Relaxed structures from a DFT study of the C40 TaSi2(0001) / 6.7 F atoms per nm² / C40 TaSi2(0001) junction

They can include metastable forms and reference structures, such as a clean host or a free molecule. Learned potentials proposed many of the starting structures, and made any amorphous part.

The stack (4 F, 64 Si and 32 Ta atoms), relaxed in r2SCAN under constraints:
100
Lattice="8.2734 0 0 -4.1367 7.1649 0 0 0 36" pbc="T T F"
Si 0.758 1.194 6.5
Si 3.379 1.194 6.5
Ta 6.205 1.194 6.5
Si -0.758 3.582 6.5
Ta 2.068 3.582 6.5
Si 4.894 3.582 6.5
Ta -2.068 5.971 6.5
Si 0.758 5.971 6.5
Si 3.379 5.971 6.5
Ta 4.137 0 8.686
Si 1.413 0.059 8.686
Si 2.724 2.329 8.686
Ta 0 2.388 8.686
Si 5.55 2.447 8.686
Si -1.413 4.718 8.686
Si 1.413 4.836 8.686
Ta 4.137 4.777 8.686
Si 2.724 7.106 8.686
Si 2.728 0.048 10.881
Ta 8.272 0 10.88
Si 1.41 2.322 10.857
Ta 4.138 2.385 10.878
Si 6.851 2.417 10.884
Si -2.72 4.718 10.878
Ta 0.002 4.778 10.861
Si 2.721 4.856 10.859
Si 1.416 7.124 10.89
Si -0.736 3.56 13.009
Ta 2.09 3.575 12.999
Si 0.758 1.188 13.07
Si 3.385 1.195 13.087
Si 4.903 3.587 13.058
Ta -2.068 5.966 13.085
Si 0.748 5.96 13.069
Si 3.379 5.959 13.065
Ta 6.193 1.183 13.162
Si 1.379 4.757 15.147
Ta 0.017 2.4 15.216
Si -1.411 4.616 15.193
Ta 4.121 4.759 15.183
Si 1.392 0.047 15.299
Ta 4.108 0.046 15.265
Si 2.708 2.401 15.258
Si 5.566 2.522 15.354
Si 2.644 6.964 15.376
F -0.86 5.4 16.615
F 3.964 4.686 17.444
Ta -0.018 0.17 17.498
Si 5.564 0.285 17.504
Si -1.379 2.387 17.501
Si 1.333 2.441 17.476
Ta 4.091 2.468 17.49
Si 2.599 0.37 17.568
F 1.518 4.98 17.879
F -2.255 4.884 18.483
Si 1.326 4.843 19.559
Si 1.329 0.108 19.726
Si 6.805 0.132 19.666
Ta 4.079 0.164 19.741
Si 5.528 2.417 19.704
Si 2.65 2.669 19.657
Si -1.074 4.919 19.728
Ta 4.137 4.868 19.689
Ta -0.042 2.471 19.764
Si 4.858 1.328 21.887
Si 7.463 1.318 21.904
Ta 2.029 1.351 21.87
Ta -2.101 3.731 21.867
Si 0.723 3.74 21.907
Si 3.358 3.738 21.877
Si -3.393 6.086 21.864
Si -0.812 6.126 21.929
Ta 2.036 6.086 21.867
Ta -0.035 0.129 24.069
Si 2.68 0.098 24.084
Si 5.516 0.18 24.072
Ta 4.097 2.523 24.072
Si 6.818 2.478 24.073
Si 1.374 2.581 24.076
Ta -0.037 4.921 24.098
Si 2.689 4.861 24.071
Si -2.757 4.962 24.08
Si 1.376 0.077 26.264
Ta 4.099 0.136 26.264
Si 6.823 0.195 26.264
Ta -0.037 2.525 26.264
Si 5.512 2.465 26.264
Si 2.686 2.584 26.264
Si 1.376 4.854 26.264
Ta 4.099 4.913 26.264
Si -1.45 4.972 26.264
Ta 2.031 1.33 28.45
Si 4.857 1.33 28.45
Si 7.478 1.33 28.45
Ta -2.106 3.719 28.45
Si 0.72 3.719 28.45
Si 3.342 3.719 28.45
Si -3.416 6.107 28.45
Si -0.795 6.107 28.45
Ta 2.031 6.107 28.45

The stack (4 F, 64 Si and 32 Ta atoms), relaxed in r2SCAN under constraints:
100
Lattice="8.2734 0 0 -4.1367 7.1649 0 0 0 36" pbc="T T F"
Si 0.758 1.194 6.5
Si 3.379 1.194 6.5
Ta 6.205 1.194 6.5
Si -0.758 3.582 6.5
Ta 2.068 3.582 6.5
Si 4.894 3.582 6.5
Ta -2.068 5.971 6.5
Si 0.758 5.971 6.5
Si 3.379 5.971 6.5
Ta 4.137 0 8.686
Si 1.413 0.059 8.686
Si 2.724 2.329 8.686
Ta 0 2.388 8.686
Si 5.55 2.447 8.686
Si -1.413 4.718 8.686
Si 1.413 4.836 8.686
Ta 4.137 4.777 8.686
Si 2.724 7.106 8.686
Ta 8.269 0.002 10.884
Si 2.723 0.063 10.875
Si 1.416 2.338 10.873
Ta 4.136 2.405 10.869
Si -1.414 2.458 10.87
Si -2.717 4.735 10.87
Ta 0.001 4.77 10.871
Si 2.72 4.834 10.872
Si 1.414 7.098 10.869
Si 3.39 1.209 13.04
Ta 6.222 1.196 13.024
Si 0.764 5.967 13.043
Si 0.737 1.228 13.069
Si -0.759 3.566 13.094
Ta 2.07 3.58 13.058
Si 4.896 3.604 13.088
Si 3.424 5.922 13.099
Ta -2.048 5.974 13.065
Si 1.556 0.185 15.225
Si 5.471 2.417 15.199
Si 2.592 6.989 15.167
Ta -0.02 7.134 15.158
Ta -0.033 2.393 15.326
Si 2.759 2.424 15.323
Si 1.358 4.748 15.35
Ta 4.135 4.73 15.38
Si -1.338 4.793 15.379
Si 4.106 7.149 16.908
F 0.015 6.984 17.229
F 5.557 1.539 17.582
Si -0.375 4.095 17.625
Ta 2.152 3.707 17.717
Ta -1.856 6.289 17.658
Si 7.138 1.921 17.774
F 2.396 1.366 17.906
Si 4.706 4.282 17.906
F 2.09 5.842 17.981
Si -3.437 6.162 19.813
Si 3.622 3.535 19.912
Ta -1.934 3.673 19.917
Si 0.735 3.693 19.885
Si -0.658 1.155 19.958
Ta 2.189 1.272 20.006
Si -0.534 6.037 19.988
Si 4.97 1.212 20.061
Ta 2.154 6.001 20.053
Si 1.388 0.069 22.145
Ta 0.078 2.446 22.134
Si 5.535 2.461 22.146
Si -1.244 4.843 22.115
Ta 4.2 4.851 22.104
Si 7.021 0.047 22.198
Ta 4.199 0.064 22.248
Si 2.899 2.434 22.173
Si 1.373 4.835 22.165
Si 0.732 1.206 24.34
Si 4.87 3.614 24.337
Si -0.582 3.695 24.339
Ta -1.987 6.039 24.348
Si 3.569 6.079 24.347
Si 3.563 1.335 24.375
Ta 6.286 1.267 24.362
Ta 2.147 3.645 24.351
Si 0.733 5.962 24.373
Si -0.576 1.199 26.541
Ta 2.147 1.258 26.541
Si 4.871 1.317 26.541
Ta -1.989 3.646 26.541
Si 3.56 3.587 26.541
Si 0.734 3.705 26.541
Si -0.576 5.975 26.541
Ta 2.147 6.034 26.541
Si -3.402 6.094 26.541
Si 1.39 0.064 28.726
Ta 4.216 0.064 28.726
Si 7.042 0.064 28.726
Ta 0.079 2.452 28.726
Si 2.905 2.452 28.726
Si 5.526 2.452 28.726
Si -1.232 4.84 28.726
Si 1.39 4.84 28.726
Ta 4.216 4.84 28.726

The stack (4 F, 64 Si and 32 Ta atoms), relaxed in r2SCAN under constraints:
100
Lattice="8.2734 0 0 -4.1367 7.1649 0 0 0 36" pbc="T T F"
Si 0.758 1.194 6.5
Si 3.379 1.194 6.5
Ta 6.205 1.194 6.5
Si -0.758 3.582 6.5
Ta 2.068 3.582 6.5
Si 4.894 3.582 6.5
Ta -2.068 5.971 6.5
Si 0.758 5.971 6.5
Si 3.379 5.971 6.5
Ta 4.137 0 8.686
Si 1.413 0.059 8.686
Si 2.724 2.329 8.686
Ta 0 2.388 8.686
Si 5.55 2.447 8.686
Si -1.413 4.718 8.686
Si 1.413 4.836 8.686
Ta 4.137 4.777 8.686
Si 2.724 7.106 8.686
Ta -0.002 0.004 10.879
Si 2.721 0.057 10.87
Si 1.413 2.347 10.888
Ta 4.137 2.384 10.877
Si 6.856 2.426 10.876
Si -2.722 4.713 10.867
Ta -0.001 4.78 10.854
Si 2.721 4.83 10.882
Si 1.413 7.12 10.883
Si -0.738 3.579 13.034
Si 4.9 3.591 13.046
Ta -2.075 5.969 13.036
Si 0.747 5.976 13.048
Si 0.769 1.187 13.078
Si 3.367 1.212 13.08
Ta 6.215 1.179 13.121
Ta 2.076 3.608 13.094
Si 3.384 5.965 13.07
Ta 4.115 0.053 15.219
Ta 0 2.326 15.208
Si -1.227 4.728 15.151
Ta 4.22 4.756 15.195
Si 2.7 2.408 15.319
Si 5.591 2.464 15.257
Si -2.713 7.16 15.339
Si 1.235 4.853 15.387
Si 2.681 6.973 15.359
F 1.239 4.666 17.056
F 4.879 4.42 17.158
Si 2.742 0.215 17.493
Si 5.5 0.264 17.517
Si -1.298 2.323 17.503
Si 1.429 2.36 17.496
Ta 4.201 2.479 17.486
Ta -0.041 0.08 17.566
F -1.303 4.937 17.972
F 3.161 5.406 18.026
Si 2.731 2.731 19.643
Si -1.199 5.008 19.635
Si 1.5 0.001 19.685
Si 5.614 2.58 19.686
Ta 4.184 0.227 19.801
Si 6.853 0.343 19.801
Ta 0.065 2.527 19.808
Ta 4.109 5.009 19.811
Si 1.214 4.91 19.886
Ta 2.127 1.383 21.87
Si 4.952 1.41 21.932
Ta -2.018 3.79 21.923
Si 3.446 3.775 21.947
Si -3.325 6.154 21.948
Si -0.699 1.392 21.955
Si 0.797 3.761 21.995
Si -0.701 6.152 21.97
Ta 2.134 6.152 21.951
Si 2.781 0.15 24.12
Ta 0.057 0.194 24.132
Si 5.605 0.246 24.135
Si -1.361 2.536 24.132
Si 1.48 2.611 24.135
Ta 4.192 2.578 24.131
Si 2.779 4.907 24.138
Si -2.664 5.017 24.135
Ta 0.058 4.969 24.159
Si 1.471 0.131 26.324
Ta 4.194 0.19 26.324
Si 6.918 0.249 26.324
Si 5.607 2.519 26.324
Ta 0.058 2.578 26.324
Si 2.781 2.637 26.324
Si 1.471 4.907 26.324
Si -1.355 5.026 26.324
Ta 4.194 4.966 26.324
Si -0.7 1.384 28.51
Ta 2.126 1.384 28.51
Si 4.952 1.384 28.51
Ta -2.011 3.772 28.51
Si 0.815 3.772 28.51
Si 3.437 3.772 28.51
Si -3.321 6.161 28.51
Si -0.7 6.161 28.51
Ta 2.126 6.161 28.51

The stack (4 F, 60 Si and 30 Ta atoms), relaxed in r2SCAN under constraints:
94
Lattice="8.2734 0 0 -4.1367 7.1649 0 0 0 36" pbc="T T F"
Si 0.758 1.194 6.5
Si 3.379 1.194 6.5
Ta 6.205 1.194 6.5
Si -0.758 3.582 6.5
Ta 2.068 3.582 6.5
Si 4.894 3.582 6.5
Ta -2.068 5.971 6.5
Si 0.758 5.971 6.5
Si 3.379 5.971 6.5
Ta 4.137 0 8.686
Si 1.413 0.059 8.686
Si 2.724 2.329 8.686
Ta 0 2.388 8.686
Si 5.55 2.447 8.686
Si -1.413 4.718 8.686
Si 1.413 4.836 8.686
Ta 4.137 4.777 8.686
Si 2.724 7.106 8.686
Si 2.723 0.037 10.894
Ta 8.27 0 10.874
Si 1.419 2.321 10.856
Ta 4.138 2.388 10.892
Si 6.855 2.449 10.853
Si -2.721 4.737 10.893
Ta 0 4.773 10.873
Si 2.728 4.841 10.866
Si 1.409 7.099 10.862
Ta 6.196 1.199 13.008
Si -0.749 3.529 13.03
Ta 2.064 3.584 13.018
Si 0.777 1.19 13.056
Si 3.379 1.18 13.099
Si 4.89 3.607 13.101
Si 0.768 5.985 13.08
Si 3.368 5.963 13.088
Ta -2.046 5.953 13.155
Si 1.137 0.024 15.237
Ta -0.012 2.355 15.216
Si 5.516 2.409 15.244
Si 6.846 0.036 15.277
Ta 4.25 0.088 15.284
Si 2.759 2.383 15.253
Si -1.173 4.676 15.3
Ta 3.987 4.73 15.317
Si 1.371 4.761 15.268
F -1.565 4.99 16.866
F 4.037 0.016 17.328
F -0.052 2.41 17.323
F 4.094 4.774 17.36
Si 1.274 0.016 19.437
Si 2.67 2.341 19.426
Ta -0.095 2.398 19.365
Si 5.462 2.427 19.417
Si 1.306 4.796 19.423
Ta 4.056 4.777 19.426
Ta -0.082 7.13 19.399
Si 2.642 7.128 19.422
Si -1.414 4.755 19.526
Si 4.808 1.167 21.604
Si 7.427 1.205 21.61
Si 0.668 3.553 21.617
Si 3.291 3.586 21.616
Si 4.802 5.946 21.627
Si -0.838 5.983 21.647
Ta 1.983 1.182 21.688
Ta 6.108 3.569 21.712
Ta 1.984 5.96 21.689
Si 5.462 0.051 23.849
Si 1.324 2.438 23.848
Ta 4.049 2.375 23.829
Si 2.635 4.701 23.849
Ta -0.087 4.762 23.839
Ta 4.048 7.157 23.833
Si 6.774 2.31 23.854
Si 5.461 4.833 23.856
Si -1.503 7.095 23.854
Si 6.772 0.048 26.032
Si 5.462 2.318 26.032
Ta -0.088 2.377 26.032
Si 2.635 2.436 26.032
Si 1.325 4.706 26.032
Si -1.501 4.824 26.032
Ta 4.049 4.765 26.032
Si -2.812 7.094 26.032
Ta -0.088 7.153 26.032
Ta 1.98 1.183 28.218
Si 4.806 1.183 28.218
Si 7.427 1.183 28.218
Si 0.67 3.571 28.218
Si 3.291 3.571 28.218
Ta 6.117 3.571 28.218
Si -0.846 5.959 28.218
Ta 1.98 5.959 28.218
Si 4.806 5.959 28.218

One of the parted halves (2 F, 32 Si and 16 Ta atoms), relaxed in r2SCAN with the first 18 atoms held:
50
Lattice="8.2734 0 0 -4.1367 7.1649 0 0 0 36" pbc="T T F"
Si 0.758 1.194 6.5
Si 3.379 1.194 6.5
Ta 6.205 1.194 6.5
Si -0.758 3.582 6.5
Ta 2.068 3.582 6.5
Si 4.894 3.582 6.5
Ta -2.068 5.971 6.5
Si 0.758 5.971 6.5
Si 3.379 5.971 6.5
Ta 4.137 0 8.686
Si 1.413 0.059 8.686
Si 2.724 2.329 8.686
Ta 0 2.388 8.686
Si 5.55 2.447 8.686
Si -1.413 4.718 8.686
Si 1.413 4.836 8.686
Ta 4.137 4.777 8.686
Si 2.724 7.106 8.686
Ta 0.003 0.004 10.882
Si 2.728 0.072 10.867
Si 1.411 2.325 10.865
Si -1.408 2.44 10.886
Ta 4.139 2.388 10.875
Si 5.554 4.708 10.853
Ta -0.003 4.775 10.885
Si 2.717 4.841 10.853
Si 1.409 7.115 10.886
Ta 2.066 3.588 13.007
Si 4.899 3.623 13.034
Si 3.371 5.94 13.033
Ta -2.064 5.961 13.001
Si 0.753 1.219 13.105
Si 3.372 1.202 13.101
Ta 6.197 1.199 13.089
Si -0.755 3.575 13.124
Si 0.742 5.967 13.109
Ta 4.151 4.82 15.222
Si 2.637 6.93 15.243
Si -2.751 7.039 15.171
Ta 4.142 0.078 15.265
Ta -0.002 2.337 15.304
Si 5.513 2.545 15.275
Si 2.879 2.576 15.258
Si 1.355 4.722 15.304
Si -1.323 4.773 15.307
Si 2.194 1.133 16.941
Si 6.219 1.158 17.048
F 4.126 5.013 17.405
Ta 4.177 7.025 17.409
F -3.974 6.93 19.288

One of the parted halves (2 F, 32 Si and 16 Ta atoms), relaxed in r2SCAN with the first 18 atoms held:
50
Lattice="8.2734 0 0 -4.1367 7.1649 0 0 0 36" pbc="T T F"
Si 1.376 0.077 26.264
Ta 4.099 0.136 26.264
Si 6.823 0.195 26.264
Ta -0.037 2.525 26.264
Si 5.512 2.465 26.264
Si 2.686 2.584 26.264
Si 1.376 4.854 26.264
Ta 4.099 4.913 26.264
Si -1.45 4.972 26.264
Ta 2.031 1.33 28.45
Si 4.857 1.33 28.45
Si 7.478 1.33 28.45
Ta -2.106 3.719 28.45
Si 0.72 3.719 28.45
Si 3.342 3.719 28.45
Si -3.416 6.107 28.45
Si -0.795 6.107 28.45
Ta 2.031 6.107 28.45
F 4.263 2.772 15.663
Ta 4.139 2.669 17.541
F 4.084 4.68 17.545
Si 2.043 1.37 17.901
Si 6.294 1.395 18.007
Ta 4.097 0.19 19.646
Si -1.361 4.919 19.642
Si 1.316 4.969 19.646
Ta -0.033 2.449 19.684
Si 2.599 2.762 19.706
Ta 4.113 4.871 19.726
Si -2.798 7.147 19.673
Si 2.842 7.117 19.692
Si 5.484 2.652 19.778
Si 4.853 1.307 21.845
Si 7.472 1.324 21.848
Si 0.705 3.724 21.841
Si -0.792 6.116 21.826
Ta 2.023 1.327 21.86
Ta -2.101 3.73 21.948
Si 3.335 3.751 21.916
Si -3.411 6.068 21.915
Ta 2.029 6.103 21.942
Ta -0.036 0.137 24.074
Si 2.692 0.085 24.063
Si 5.51 0.2 24.084
Ta 4.102 2.521 24.067
Si 6.827 2.453 24.082
Si 1.372 2.575 24.063
Si 2.679 4.849 24.096
Ta -0.04 4.916 24.064
Si -2.757 4.983 24.096

One of the parted halves (1 F, 31 Si and 15 Ta atoms), relaxed in r2SCAN with the first 18 atoms held:
47
Lattice="8.2734 0 0 -4.1367 7.1649 0 0 0 36" pbc="T T F"
Si 0.758 1.194 6.5
Si 3.379 1.194 6.5
Ta 6.205 1.194 6.5
Si -0.758 3.582 6.5
Ta 2.068 3.582 6.5
Si 4.894 3.582 6.5
Ta -2.068 5.971 6.5
Si 0.758 5.971 6.5
Si 3.379 5.971 6.5
Ta 4.137 0 8.686
Si 1.413 0.059 8.686
Si 2.724 2.329 8.686
Ta 0 2.388 8.686
Si 5.55 2.447 8.686
Si -1.413 4.718 8.686
Si 1.413 4.836 8.686
Ta 4.137 4.777 8.686
Si 2.724 7.106 8.686
Si 2.726 0.063 10.862
Si 1.411 2.325 10.865
Ta 4.137 2.396 10.879
Si -1.414 2.451 10.871
Si 5.545 4.712 10.869
Ta 0 4.776 10.896
Si 2.729 4.84 10.87
Si 1.416 7.102 10.869
Ta 4.137 7.158 10.88
Ta 6.205 1.194 13.045
Ta 2.052 3.583 13.025
Ta -2.051 5.974 13.019
Si 0.761 1.197 13.076
Si 3.377 1.19 13.07
Si -0.772 3.572 13.101
Si 4.903 3.607 13.106
Si 3.372 5.945 13.104
Si 0.771 5.981 13.097
Ta 4.103 0.024 15.205
Ta 0.033 2.36 15.211
Si 2.928 2.491 15.199
Si -2.907 7.052 15.208
Si 6.86 0.032 15.318
Si 5.564 2.345 15.327
Si -1.342 4.764 15.298
Si 1.297 4.792 15.293
Ta 4.14 4.778 15.496
Si 2.073 1.2 16.883
F 4.112 4.764 17.373

One of the parted halves (3 F, 33 Si and 17 Ta atoms), relaxed in r2SCAN with the first 18 atoms held:
53
Lattice="8.2734 0 0 -4.1367 7.1649 0 0 0 36" pbc="T T F"
Si 1.376 0.077 26.264
Ta 4.099 0.136 26.264
Si 6.823 0.195 26.264
Ta -0.037 2.525 26.264
Si 5.512 2.465 26.264
Si 2.686 2.584 26.264
Si 1.376 4.854 26.264
Ta 4.099 4.913 26.264
Si -1.45 4.972 26.264
Ta 2.031 1.33 28.45
Si 4.857 1.33 28.45
Si 7.478 1.33 28.45
Ta -2.106 3.719 28.45
Si 0.72 3.719 28.45
Si 3.342 3.719 28.45
Si -3.416 6.107 28.45
Si -0.795 6.107 28.45
Ta 2.031 6.107 28.45
F 4.1 3.273 15.837
F 4.247 6.104 15.904
F -1.201 3.154 16.292
Ta 4.16 2.51 17.537
Ta 3.993 6.986 17.526
Si 5.543 0.19 17.562
Si 6.892 2.221 17.587
Si 1.929 1.324 17.771
Si 2.634 2.698 19.632
Si -1.364 4.906 19.639
Si 1.267 4.923 19.594
Si 6.783 0.143 19.708
Ta 4.028 0.211 19.696
Si 5.57 2.593 19.667
Ta 4.085 4.926 19.675
Si -2.772 7.152 19.689
Ta -0.008 2.456 19.764
Ta 2.039 1.33 21.865
Si 4.86 1.348 21.856
Si 7.474 1.328 21.884
Ta -2.087 3.722 21.917
Si 0.725 3.749 21.866
Si 3.353 3.737 21.874
Si -3.431 6.072 21.881
Si -0.794 6.092 21.854
Ta 2.025 6.1 21.902
Ta -0.037 0.127 24.073
Si 2.688 0.085 24.067
Si 5.505 0.194 24.069
Ta 4.097 2.526 24.078
Si 6.825 2.466 24.081
Si 1.377 2.576 24.069
Ta -0.038 4.917 24.076
Si 2.687 4.852 24.074
Si -2.758 4.971 24.081

One of the parted halves (3 F, 33 Si and 17 Ta atoms), relaxed in r2SCAN with the first 18 atoms held:
53
Lattice="8.2734 0 0 -4.1367 7.1649 0 0 0 36" pbc="T T F"
Si 0.758 1.194 6.5
Si 3.379 1.194 6.5
Ta 6.205 1.194 6.5
Si -0.758 3.582 6.5
Ta 2.068 3.582 6.5
Si 4.894 3.582 6.5
Ta -2.068 5.971 6.5
Si 0.758 5.971 6.5
Si 3.379 5.971 6.5
Ta 4.137 0 8.686
Si 1.413 0.059 8.686
Si 2.724 2.329 8.686
Ta 0 2.388 8.686
Si 5.55 2.447 8.686
Si -1.413 4.718 8.686
Si 1.413 4.836 8.686
Ta 4.137 4.777 8.686
Si 2.724 7.106 8.686
Si 2.726 0.058 10.869
Si 1.406 2.329 10.88
Ta 4.137 2.397 10.877
Si 6.862 2.44 10.882
Si -2.721 4.718 10.868
Ta -0.001 4.772 10.874
Si 2.724 4.837 10.875
Si 1.415 7.113 10.88
Ta 4.135 7.162 10.872
Ta 2.062 3.589 13.048
Ta -2.05 5.966 13.032
Si 0.76 1.176 13.094
Si 3.375 1.197 13.066
Ta 6.213 1.194 13.085
Si -0.756 3.597 13.096
Si 4.88 3.617 13.068
Si 0.762 5.94 13.083
Si 3.39 5.952 13.075
Ta 4.166 0.067 15.186
Si 2.682 2.38 15.241
Ta -0.071 2.313 15.253
Si 5.539 2.536 15.26
Si -1.327 4.782 15.311
Ta 4.122 4.763 15.275
Si 2.671 6.99 15.316
Si -2.667 7.095 15.282
Si 1.304 4.766 15.353
Si 6.103 1.198 17.177
Ta 0.06 0.011 17.412
Si 2.791 0.3 17.363
Si 1.444 2.332 17.389
Ta 4.03 2.701 17.422
F -1.159 6.529 18.655
F 4.287 3.58 19.045
F 4.138 6.412 19.112

One of the parted halves (3 F, 33 Si and 17 Ta atoms), relaxed in r2SCAN with the first 18 atoms held:
53
Lattice="8.2734 0 0 -4.1367 7.1649 0 0 0 36" pbc="T T F"
Si 0.758 1.194 6.5
Si 3.379 1.194 6.5
Ta 6.205 1.194 6.5
Si -0.758 3.582 6.5
Ta 2.068 3.582 6.5
Si 4.894 3.582 6.5
Ta -2.068 5.971 6.5
Si 0.758 5.971 6.5
Si 3.379 5.971 6.5
Ta 4.137 0 8.686
Si 1.413 0.059 8.686
Si 2.724 2.329 8.686
Ta 0 2.388 8.686
Si 5.55 2.447 8.686
Si -1.413 4.718 8.686
Si 1.413 4.836 8.686
Ta 4.137 4.777 8.686
Si 2.724 7.106 8.686
Si 2.726 0.058 10.868
Si 1.406 2.33 10.88
Ta 4.137 2.397 10.877
Si 6.862 2.44 10.882
Si -2.721 4.718 10.868
Ta -0.001 4.773 10.874
Si 2.724 4.837 10.876
Si 1.415 7.113 10.88
Ta 4.135 7.163 10.872
Ta 2.063 3.589 13.048
Ta -2.05 5.967 13.032
Si 0.761 1.177 13.093
Si 3.375 1.197 13.066
Ta 6.213 1.194 13.085
Si -0.756 3.597 13.096
Si 4.881 3.617 13.068
Si 0.762 5.94 13.083
Si 3.39 5.952 13.075
Ta 4.167 0.068 15.186
Si 2.683 2.381 15.241
Ta -0.071 2.313 15.252
Si 5.54 2.537 15.26
Si -1.326 4.783 15.311
Ta 4.123 4.763 15.275
Si 2.672 6.991 15.317
Si -2.666 7.096 15.282
Si 1.304 4.766 15.354
Si 6.105 1.2 17.178
Ta 0.063 0.012 17.413
Si 2.791 0.303 17.362
Si 1.445 2.334 17.388
Ta 4.032 2.702 17.423
F -1.162 6.532 18.654
F 4.288 3.583 19.045
F 4.143 6.415 19.114

One of the parted halves (1 F, 31 Si and 15 Ta atoms), relaxed in r2SCAN with the first 18 atoms held:
47
Lattice="8.2734 0 0 -4.1367 7.1649 0 0 0 36" pbc="T T F"
Si 1.376 0.077 26.264
Ta 4.099 0.136 26.264
Si 6.823 0.195 26.264
Ta -0.037 2.525 26.264
Si 5.512 2.465 26.264
Si 2.686 2.584 26.264
Si 1.376 4.854 26.264
Ta 4.099 4.913 26.264
Si -1.45 4.972 26.264
Ta 2.031 1.33 28.45
Si 4.857 1.33 28.45
Si 7.478 1.33 28.45
Ta -2.106 3.719 28.45
Si 0.72 3.719 28.45
Si 3.342 3.719 28.45
Si -3.416 6.107 28.45
Si -0.795 6.107 28.45
Ta 2.031 6.107 28.45
F 4.093 4.92 17.576
Si 6.168 1.33 18.067
Ta 4.101 4.916 19.454
Si 1.384 0.175 19.627
Si 2.68 2.488 19.627
Si 7.018 0.033 19.749
Ta 4.135 0.163 19.741
Ta -0.07 2.501 19.742
Si 5.318 2.635 19.745
Si -1.361 4.928 19.654
Si 1.278 4.9 19.654
Si 3.335 3.743 21.843
Si -3.407 6.082 21.846
Si -0.808 6.117 21.85
Ta 2.032 1.331 21.905
Si 4.86 1.328 21.876
Si 7.478 1.336 21.877
Ta -2.087 3.718 21.928
Si 0.735 3.71 21.851
Ta 2.017 6.109 21.927
Ta -0.037 0.13 24.07
Si 2.686 0.073 24.079
Si 5.511 0.201 24.086
Ta 4.1 2.532 24.069
Si 6.826 2.462 24.086
Si 1.379 2.588 24.08
Si 2.693 4.85 24.08
Ta -0.036 4.914 24.054
Si -2.765 4.978 24.08

One of the parted halves (2 F, 33 Si and 17 Ta atoms), relaxed in r2SCAN with the first 18 atoms held:
52
Lattice="8.2734 0 0 -4.1367 7.1649 0 0 0 36" pbc="T T F"
Si 0.758 1.194 6.5
Si 3.379 1.194 6.5
Ta 6.205 1.194 6.5
Si -0.758 3.582 6.5
Ta 2.068 3.582 6.5
Si 4.894 3.582 6.5
Ta -2.068 5.971 6.5
Si 0.758 5.971 6.5
Si 3.379 5.971 6.5
Ta 4.137 0 8.686
Si 1.413 0.059 8.686
Si 2.724 2.329 8.686
Ta 0 2.388 8.686
Si 5.55 2.447 8.686
Si -1.413 4.718 8.686
Si 1.413 4.836 8.686
Ta 4.137 4.777 8.686
Si 2.724 7.106 8.686
Si 2.729 0.06 10.869
Si 1.408 2.328 10.87
Ta 4.139 2.395 10.875
Si 6.859 2.437 10.884
Si -2.719 4.714 10.868
Ta 0 4.776 10.873
Si 2.719 4.839 10.868
Si 1.414 7.115 10.885
Ta 4.135 7.157 10.874
Ta 2.055 3.588 13.03
Ta -2.056 5.965 13.029
Si 0.766 1.191 13.081
Si 3.371 1.197 13.079
Ta 6.205 1.195 13.096
Si -0.758 3.604 13.089
Si 4.879 3.616 13.075
Si 0.759 5.948 13.091
Si 3.395 5.937 13.075
Si 1.464 0.001 15.237
Ta 4.193 0.061 15.242
Ta -0.056 2.328 15.241
Si 2.678 2.387 15.233
Si 5.562 2.55 15.301
Si -1.32 4.798 15.306
Si 1.324 4.755 15.312
Ta 4.136 4.777 15.293
Si 2.713 7.005 15.299
Si 6.202 1.192 17.185
Si 2.689 0.121 17.346
Si 1.449 2.251 17.338
Ta 4.022 2.58 17.424
Ta -4.022 6.97 17.424
F 4.271 3.369 19.099
F 3.993 6.183 19.1

One of the parted halves (2 F, 31 Si and 15 Ta atoms), relaxed in r2SCAN with the first 18 atoms held:
48
Lattice="8.2734 0 0 -4.1367 7.1649 0 0 0 36" pbc="T T F"
Si 1.376 0.077 26.264
Ta 4.099 0.136 26.264
Si 6.823 0.195 26.264
Ta -0.037 2.525 26.264
Si 5.512 2.465 26.264
Si 2.686 2.584 26.264
Si 1.376 4.854 26.264
Ta 4.099 4.913 26.264
Si -1.45 4.972 26.264
Ta 2.031 1.33 28.45
Si 4.857 1.33 28.45
Si 7.478 1.33 28.45
Ta -2.106 3.719 28.45
Si 0.72 3.719 28.45
Si 3.342 3.719 28.45
Si -3.416 6.107 28.45
Si -0.795 6.107 28.45
Ta 2.031 6.107 28.45
F 0.253 2.712 17.606
F 4.09 4.913 17.598
Si 5.878 1.137 17.979
Ta 0.03 2.543 19.475
Ta 4.115 4.916 19.475
Si 1.39 0.127 19.67
Si 6.996 0.055 19.665
Si 2.758 2.497 19.697
Si 5.366 2.607 19.672
Si 1.311 4.926 19.704
Si -1.412 4.959 19.699
Ta 4.085 0.147 19.793
Si -0.773 1.363 21.831
Si 0.724 3.692 21.839
Si 3.344 3.747 21.848
Ta 2.048 1.333 21.932
Si 4.875 1.332 21.88
Ta -2.093 3.703 21.916
Si -3.417 6.082 21.859
Si -0.809 6.104 21.886
Ta 2.021 6.116 21.918
Ta -0.039 0.137 24.062
Si 2.681 0.067 24.092
Si 5.515 0.2 24.086
Ta 4.095 2.526 24.068
Si 6.823 2.46 24.083
Si 1.377 2.589 24.086
Ta -0.035 4.906 24.059
Si 2.687 4.853 24.08
Si -2.762 4.971 24.081
